Relaxed crystal structures

Pd3Zn10 (Cm), relaxed in r2SCAN:
{"group": "Cm", "cell": {"a": 9.013, "b": 12.779, "c": 7.758, "beta": 124.37}, "sites": [["Pd", "2a", 0, 0, 0], ["Pd", "2a", 0.3631, 0, 0.6816], ["Pd", "4b", 0.0481, 0.3281, 0.3618], ["Pd", "4b", 0.1841, 0.1827, 0.9829], ["Zn", "2a", 0.0079, 0, 0.3566], ["Zn", "2a", 0.1091, 0, 0.752], ["Zn", "2a", 0.3578, 0, 0.1489], ["Zn", "2a", 0.604, 0, 0.5874], ["Zn", "2a", 0.7091, 0, 0.984], ["Zn", "2a", 0.7148, 0, 0.3389], ["Zn", "4b", 0.0338, 0.3234, 0.7001], ["Zn", "4b", 0.1792, 0.1733, 0.624], ["Zn", "4b", 0.2482, 0.1127, 0.3412], ["Zn", "4b", 0.3151, 0.3117, 0.3167], ["Zn", "4b", 0.361, 0.3629, 0.689], ["Zn", "4b", 0.4221, 0.3199, 0.0639], ["Zn", "4b", 0.4845, 0.1333, 0.9922]]}

Pd3Zn5 (P4/mmm), relaxed in r2SCAN:
{"group": "P4/mmm", "cell": {"a": 3.035, "c": 12.119}, "sites": [["Pd", "1a", 0, 0, 0], ["Pd", "2g", 0, 0, 0.2505], ["Zn", "1b", 0, 0, 0.5], ["Zn", "2h", 0.5, 0.5, 0.1255], ["Zn", "2h", 0.5, 0.5, 0.3742]]}

Pd3Zn5 (P4/mmm), relaxed in PBEsol:
{"group": "P4/mmm", "cell": {"a": 3.02, "c": 12.051}, "sites": [["Pd", "1a", 0, 0, 0], ["Pd", "2g", 0, 0, 0.2504], ["Zn", "1b", 0, 0, 0.5], ["Zn", "2h", 0.5, 0.5, 0.1254], ["Zn", "2h", 0.5, 0.5, 0.3743]]}

PdZn2 (Cmm2), relaxed in r2SCAN:
{"group": "Cmm2", "cell": {"a": 7.334, "b": 7.509, "c": 12.183}, "sites": [["Pd", "2a", 0, 0, 0], ["Pd", "2a", 0, 0, 0.3301], ["Pd", "4d", 0.2802, 0, 0.5051], ["Pd", "4e", 0, 0.2746, 0.8324], ["Pd", "4e", 0, 0.2869, 0.1596], ["Zn", "2a", 0, 0, 0.6615], ["Zn", "2b", 0, 0.5, 0.3318], ["Zn", "2b", 0, 0.5, 0.6693], ["Zn", "2b", 0, 0.5, 0.9952], ["Zn", "4c", 0.25, 0.25, 0.3313], ["Zn", "4c", 0.25, 0.25, 0.6647], ["Zn", "4c", 0.25, 0.25, 0.9976], ["Zn", "4d", 0.2178, 0, 0.168], ["Zn", "4d", 0.2235, 0, 0.8307], ["Zn", "4e", 0, 0.2231, 0.4924]]}

Pd4Zn9 (I-42m), relaxed in r2SCAN:
{"group": "I-42m", "cell": {"a": 9.135, "c": 8.922}, "sites": [["Zn", "8i", 0.11, 0.11, 0.1107], ["Pd", "8i", 0.8307, 0.8307, 0.8092], ["Pd", "8f", 0.3493, 0, 0], ["Zn", "4e", 0, 0, 0.3599], ["Zn", "8i", 0.3063, 0.3063, 0.0238], ["Zn", "16j", 0.3206, 0.0329, 0.3155]]}

Pd3Zn (P4/mmm), relaxed in r2SCAN:
{"group": "P4/mmm", "cell": {"a": 2.853, "c": 7.095}, "sites": [["Zn", "1a", 0, 0, 0], ["Pd", "2h", 0.5, 0.5, 0.2277], ["Pd", "1b", 0, 0, 0.5]]}
